Relaxed point defects in Zn4Se3S (R3m)

Each is one defect in a periodic cell, named by the atoms that it adds and removes. Nearby atoms may have rearranged, and its site needn't be the most stable one. Unless it was free, the lattice is the bulk crystal's, which may come from another functional.

One interstitial Mn atom (MnS7Se21Zn28, charge +3, atomic moments summing to 3.8 μB), relaxed in r2SCAN:
57
Lattice="-9.8931 3.4271 0 -1.9786 10.2812 0 -1.9786 -1.1424 -12.9302" pbc="T T T"
Mn -5.969 8.002 -11.335
S -7.937 2.285 -10.624
S -3.973 2.326 -10.611
S -9.96 5.699 -10.61
S -5.968 5.73 -10.594
S -11.87 9.12 -10.617
S -7.935 9.147 -10.599
S -3.987 9.136 -10.599
Zn -11.896 6.86 -9.861
Zn -3.962 0.154 -9.787
Zn -5.956 3.28 -9.835
Zn -9.783 3.497 -9.829
Zn -8.083 6.788 -9.79
Zn -3.854 6.775 -9.788
Zn -10.034 10.355 -9.834
Se -9.942 3.417 -7.421
Se -5.967 3.448 -7.43
Se -2.009 3.433 -7.434
Se -7.956 6.847 -7.399
Se -3.985 6.853 -7.394
Se -9.901 10.278 -7.427
Se -5.967 10.29 -7.395
Zn -5.966 1.164 -6.584
Zn -2.006 1.167 -6.584
Zn -7.962 4.554 -6.581
Zn -3.976 4.559 -6.582
Zn -9.935 7.998 -6.582
Zn -5.972 7.993 -6.591
Zn -11.878 11.408 -6.591
Se -7.945 4.567 -4.152
Se -3.992 4.574 -4.152
Se -9.925 8.009 -4.154
Se -5.986 7.996 -4.152
Se -11.882 11.416 -4.156
Se -7.949 11.432 -4.154
Se -1.999 1.175 -4.146
Zn -3.992 9.145 -3.485
Zn -7.945 2.291 -3.295
Zn -4.009 2.289 -3.312
Zn -9.911 5.729 -3.302
Zn -5.975 5.705 -3.31
Zn -2.025 5.703 -3.308
Zn -7.969 9.153 -3.303
Se -3.976 2.322 -0.881
Se -9.92 5.748 -0.869
Se -5.983 5.713 -0.876
Se -1.98 5.705 -0.873
Se -7.962 9.133 -0.87
Se -3.991 9.146 -0.912
Se -9.893 12.565 -0.862
Zn -9.832 3.489 -0.085
Zn -3.978 6.745 -0.075
Zn -6.059 10.35 -0.082
Zn -5.951 3.436 -0.028
Zn -2.009 3.434 -0.011
Zn -7.938 6.862 -0.008
Zn -9.922 10.289 -0.012

One interstitial Mn atom (MnS7Se21Zn28, charge +1, atomic moments summing to 3.8 μB), relaxed in r2SCAN:
57
Lattice="-9.8931 3.4271 0 -1.9786 10.2812 0 -1.9786 -1.1424 -12.9302" pbc="T T T"
Zn -7.887 2.269 -12.922
S -3.948 2.749 -10.712
S -7.862 2.268 -10.583
S -9.958 5.585 -10.609
S -5.951 5.8 -10.581
S -8.05 8.982 -10.608
S -3.837 8.987 -10.598
S -11.771 9.133 -10.628
Zn -3.902 0.698 -9.985
Zn -8.066 6.706 -9.892
Zn -3.816 6.712 -9.88
Zn -9.834 3.341 -9.842
Zn -6.015 3.552 -9.844
Zn -11.747 6.929 -9.85
Zn -9.882 10.301 -9.836
Mn -5.964 8.7 -9.521
Se -9.867 3.391 -7.411
Se -5.918 3.392 -7.417
Se -1.965 3.383 -7.42
Se -7.899 6.81 -7.432
Se -3.941 6.805 -7.426
Se -9.882 10.236 -7.403
Se -5.922 10.235 -7.396
Zn -1.926 1.104 -6.559
Zn -3.939 4.518 -6.55
Zn -9.877 7.948 -6.557
Zn -11.853 11.392 -6.57
Zn -7.886 4.525 -6.54
Zn -5.909 7.916 -6.503
Zn -7.926 11.389 -6.548
Se -1.97 1.118 -4.128
Se -3.945 4.539 -4.119
Se -7.899 4.554 -4.111
Se -9.884 7.962 -4.126
Se -5.916 7.967 -4.099
Se -11.853 11.417 -4.148
Se -7.894 11.397 -4.118
Zn -3.936 2.257 -3.268
Zn -9.886 5.676 -3.275
Zn -5.907 5.68 -3.27
Zn -1.963 5.711 -3.334
Zn -7.909 9.108 -3.294
Zn -3.924 9.121 -3.297
Zn -9.867 12.548 -3.292
Se -1.974 5.762 -0.898
Se -7.907 9.101 -0.856
Se -3.953 9.129 -0.851
Se -3.938 2.259 -0.819
Se -9.903 5.679 -0.825
Se -5.918 5.691 -0.827
Se -9.862 12.562 -0.849
Zn -1.967 3.486 -0.114
Zn -7.907 6.82 -0.021
Zn -3.951 6.855 -0.005
Zn -5.926 10.241 -0.018
Zn -9.861 10.273 -0.037
Zn -11.857 13.66 -0.015

One interstitial Mn atom (MnS7Se21Zn28, charge -1, atomic moments summing to 3.8 μB), loosely relaxed in r2SCAN:
57
Lattice="-9.8931 3.4271 0 -1.9786 10.2812 0 -1.9786 -1.1424 -12.9302" pbc="T T T"
Zn -7.967 9.162 -12.924
Zn -3.99 8.853 -12.768
Zn -5.646 5.928 -12.741
Zn -3.589 6.647 -11.355
S -11.534 8.925 -10.706
S -8.007 2.249 -10.577
S -4.083 2.412 -10.585
S -9.973 5.696 -10.59
S -7.896 9.19 -10.587
S -6.316 5.633 -10.474
S -4.051 9.456 -10.47
Zn -11.927 6.798 -9.886
Zn -9.865 10.277 -9.875
Zn -4.055 0.191 -9.827
Zn -6.094 3.413 -9.816
Zn -9.895 3.484 -9.807
Zn -8.129 6.925 -9.83
Mn -5.028 7.438 -9.568
Se -6.021 3.44 -7.372
Se -9.936 3.47 -7.36
Se -2.054 3.454 -7.429
Se -8.001 6.91 -7.38
Se -3.964 6.855 -7.381
Se -9.938 10.306 -7.408
Se -6.01 10.341 -7.372
Zn -2.031 1.193 -6.563
Zn -4.033 4.577 -6.569
Zn -9.98 8.024 -6.551
Zn -5.949 8.014 -6.616
Zn -6.004 1.167 -6.518
Zn -7.969 4.633 -6.524
Zn -11.907 11.459 -6.55
Se -5.949 7.977 -4.175
Se -1.987 1.193 -4.127
Se -7.934 4.608 -4.091
Se -4.015 4.578 -4.13
Se -9.925 7.991 -4.119
Se -11.893 11.439 -4.112
Se -7.93 11.424 -4.098
Zn -7.917 2.321 -3.29
Zn -3.968 2.304 -3.264
Zn -2.019 5.701 -3.313
Zn -7.906 9.114 -3.34
Zn -4.004 9.175 -3.345
Zn -9.906 5.724 -3.19
Zn -5.951 5.729 -3.188
Se -1.946 5.63 -0.901
Se -7.86 9.05 -0.921
Se -4.051 9.215 -0.93
Se -9.807 12.589 -0.874
Se -3.97 2.298 -0.83
Se -9.878 5.579 -0.766
Se -5.802 5.808 -0.771
Zn -9.79 10.22 -0.14
Zn -1.939 3.371 0
Zn -5.907 3.522 0
Zn -7.895 6.777 -0.002

One interstitial Mn atom (MnS7Se21Zn28, charge -3, atomic moments summing to 3.7 μB), loosely relaxed in r2SCAN:
57
Lattice="-9.8931 3.4271 0 -1.9786 10.2812 0 -1.9786 -1.1424 -12.9302" pbc="T T T"
Zn -11.859 2.293 -12.88
Zn -7.885 2.26 -12.914
Zn -3.901 2.374 -12.913
Zn -11.905 9.09 -12.924
Zn -7.143 6.246 -12.164
S -10.927 5.633 -11.008
S -7.788 2.091 -10.622
S -4.168 2.364 -10.58
S -5.293 5.628 -10.561
S -11.656 9.282 -10.594
S -7.642 9.29 -10.611
S -3.809 9.22 -10.548
Zn -8.75 5.65 -10.343
Zn -12.202 7.126 -9.968
Zn -3.76 0.173 -9.933
Zn -9.601 3.505 -9.9
Zn -6.091 3.556 -9.891
Zn -9.622 10.206 -9.918
Zn -3.659 7.01 -9.829
Mn -6.992 7.149 -9.79
Se -11.804 6.907 -7.491
Se -9.834 3.404 -7.366
Se -5.882 3.461 -7.408
Se -7.776 6.907 -7.398
Se -3.827 6.905 -7.354
Se -9.808 10.31 -7.433
Se -5.856 10.311 -7.442
Zn -5.852 1.176 -6.599
Zn -1.903 1.183 -6.64
Zn -7.866 4.609 -6.619
Zn -3.87 4.592 -6.586
Zn -9.785 8.021 -6.646
Zn -5.832 8.037 -6.519
Zn -11.754 11.451 -6.471
Se -1.971 1.13 -4.197
Se -7.85 4.582 -4.165
Se -9.825 7.996 -4.187
Se -3.855 4.603 -4.137
Se -5.85 8.027 -4.08
Se -7.863 11.453 -4.148
Se -11.787 11.401 -4.042
Zn -9.873 5.686 -3.379
Zn -3.898 2.316 -3.289
Zn -5.854 5.708 -3.272
Zn -7.863 9.163 -3.285
Zn -7.847 2.324 -3.24
Zn -3.86 9.159 -3.198
Zn -1.844 5.679 -3.133
Se -9.98 5.648 -0.995
Se -3.921 2.325 -0.881
Se -5.99 5.666 -0.873
Se -7.863 9.227 -0.872
Se -2.05 5.773 -0.776
Se -3.907 9.071 -0.787
Se -9.881 12.552 -0.822
Zn -8.001 6.901 -0.132
Zn -5.818 10.331 -0.002

One interstitial Mn atom (MnS7Se21Zn28, charge -2, atomic moments summing to 3.2 μB), loosely relaxed in r2SCAN:
57
Lattice="-9.8931 3.4271 0 -1.9786 10.2812 0 -1.9786 -1.1424 -12.9302" pbc="T T T"
Zn -7.91 2.324 -12.906
Zn -3.975 9.107 -12.915
Zn -7.846 9.202 -12.902
Zn -7.034 6.245 -12.184
S -10.834 5.307 -10.906
S -7.885 2.346 -10.576
S -4.1 2.338 -10.595
S -3.89 9.039 -10.574
S -11.577 9.147 -10.609
S -7.679 9.326 -10.588
S -5.327 5.612 -10.539
Zn -8.826 6.057 -10.466
Zn -3.784 0.125 -9.92
Zn -9.876 3.392 -9.892
Zn -12.093 6.979 -9.899
Zn -9.651 10.348 -9.917
Zn -5.96 3.529 -9.838
Zn -3.584 6.838 -9.824
Mn -6.968 7.182 -9.818
Se -11.773 6.905 -7.456
Se -9.805 3.476 -7.426
Se -5.83 3.457 -7.375
Se -7.767 6.905 -7.444
Se -3.792 6.908 -7.361
Se -9.781 10.337 -7.434
Se -5.833 10.316 -7.441
Zn -5.826 1.167 -6.563
Zn -1.9 1.189 -6.617
Zn -7.806 4.638 -6.604
Zn -3.836 4.613 -6.553
Zn -9.744 8.041 -6.63
Zn -5.818 8.027 -6.563
Zn -11.726 11.484 -6.515
Se -1.96 1.135 -4.18
Se -7.852 4.589 -4.155
Se -9.818 8.02 -4.167
Se -3.868 4.606 -4.117
Se -5.865 8.03 -4.12
Se -11.8 11.44 -4.084
Se -7.86 11.441 -4.118
Zn -9.871 5.712 -3.381
Zn -7.849 2.322 -3.251
Zn -3.902 2.319 -3.287
Zn -5.862 5.736 -3.293
Zn -7.851 9.151 -3.254
Zn -1.86 5.711 -3.164
Zn -3.895 9.153 -3.226
Se -10.036 5.643 -0.991
Se -3.97 2.335 -0.862
Se -5.975 5.714 -0.877
Se -2.049 5.792 -0.798
Se -3.968 9.096 -0.808
Se -7.887 9.152 -0.831
Se -9.873 12.571 -0.817
Zn -8.045 6.795 -0.17
Zn -1.985 3.537 -0.015
Zn -9.922 10.232 -0.012

One interstitial Mn atom (MnS7Se21Zn28, atomic moments summing to 4.4 μB), relaxed in r2SCAN:
57
Lattice="-9.8931 3.4271 0 -1.9786 10.2812 0 -1.9786 -1.1424 -12.9302" pbc="T T T"
Zn -7.907 2.281 -12.891
Zn -9.878 5.714 -12.911
Zn -5.938 5.739 -12.876
Zn -3.985 9.148 -12.86
Zn -11.802 9.17 -12.911
Zn -7.824 9.172 -12.808
Zn -3.998 0.578 -11.29
S -3.932 2.833 -10.71
S -7.827 2.231 -10.557
S -9.961 5.517 -10.577
S -3.699 8.839 -10.554
S -11.767 9.099 -10.582
S -5.986 5.768 -10.539
S -8.17 8.837 -10.51
Zn -9.807 3.282 -9.817
Zn -5.965 3.504 -9.837
Zn -8.078 6.629 -9.789
Zn -3.855 6.624 -9.829
Zn -11.76 6.864 -9.834
Zn -9.896 10.273 -9.799
Mn -5.926 9.032 -9.689
Se -9.855 3.379 -7.384
Se -5.923 3.373 -7.394
Se -1.965 3.366 -7.392
Se -7.902 6.775 -7.351
Se -3.953 6.776 -7.378
Se -9.888 10.225 -7.364
Se -5.922 10.221 -7.428
Zn -1.955 1.069 -6.58
Zn -11.865 11.379 -6.566
Zn -7.892 11.356 -6.567
Zn -7.877 4.501 -6.497
Zn -3.944 4.494 -6.537
Zn -9.882 7.931 -6.536
Zn -5.916 7.964 -6.521
Se -1.971 1.113 -4.128
Se -7.897 4.539 -4.068
Se -3.946 4.54 -4.101
Se -9.881 7.969 -4.099
Se -5.928 7.962 -4.089
Se -11.859 11.435 -4.142
Se -7.897 11.383 -4.115
Zn -3.943 2.252 -3.275
Zn -9.889 5.678 -3.266
Zn -1.966 5.728 -3.348
Zn -3.947 9.115 -3.279
Zn -9.861 12.529 -3.256
Zn -5.906 5.687 -3.243
Zn -7.901 9.107 -3.237
Se -1.961 5.889 -0.926
Se -3.94 2.319 -0.827
Se -9.905 5.744 -0.817
Se -5.915 5.708 -0.801
Se -7.857 9.149 -0.802
Se -3.954 9.14 -0.84
Se -9.885 12.597 -0.821
Zn -1.968 3.662 -0.14

One interstitial Mn atom (MnS7Se21Zn28, charge +2, atomic moments summing to 4.5 μB), relaxed in r2SCAN:
57
Lattice="-9.8931 3.4271 0 -1.9786 10.2812 0 -1.9786 -1.1424 -12.9302" pbc="T T T"
Mn -5.948 7.995 -11.352
S -7.933 2.273 -10.635
S -3.964 2.314 -10.624
S -9.945 5.689 -10.631
S -5.96 5.72 -10.605
S -11.861 9.11 -10.627
S -7.92 9.136 -10.615
S -3.978 9.128 -10.606
Zn -11.882 6.847 -9.866
Zn -3.959 0.143 -9.784
Zn -5.949 3.254 -9.827
Zn -9.771 3.494 -9.824
Zn -8.072 6.783 -9.794
Zn -3.845 6.765 -9.791
Zn -10.025 10.342 -9.833
Se -9.925 3.407 -7.427
Se -5.964 3.439 -7.433
Se -2 3.428 -7.445
Se -7.942 6.846 -7.408
Se -3.974 6.843 -7.403
Se -9.893 10.269 -7.434
Se -5.955 10.287 -7.398
Zn -5.957 1.157 -6.579
Zn -1.983 1.164 -6.592
Zn -3.967 4.55 -6.582
Zn -7.95 4.556 -6.577
Zn -9.924 7.989 -6.58
Zn -5.953 7.991 -6.591
Zn -11.869 11.4 -6.59
Se -1.991 1.158 -4.156
Se -3.973 4.564 -4.153
Se -9.911 7.993 -4.152
Se -5.966 7.98 -4.156
Se -11.865 11.406 -4.157
Se -7.931 11.417 -4.152
Se -7.937 4.561 -4.15
Zn -3.963 9.133 -3.527
Zn -7.911 2.287 -3.33
Zn -3.978 2.281 -3.343
Zn -9.896 5.712 -3.328
Zn -5.943 5.689 -3.344
Zn -1.993 5.695 -3.331
Zn -7.934 9.137 -3.338
Se -3.972 2.309 -0.89
Se -9.911 5.737 -0.877
Se -5.97 5.695 -0.889
Se -1.974 5.691 -0.88
Se -7.956 9.122 -0.883
Se -3.974 9.134 -0.92
Se -9.889 12.545 -0.878
Zn -9.807 3.483 -0.098
Zn -3.965 6.734 -0.094
Zn -6.041 10.333 -0.109
Zn -5.948 3.42 -0.049
Zn -1.994 3.422 -0.032
Zn -7.916 6.85 -0.04
Zn -9.913 10.274 -0.031
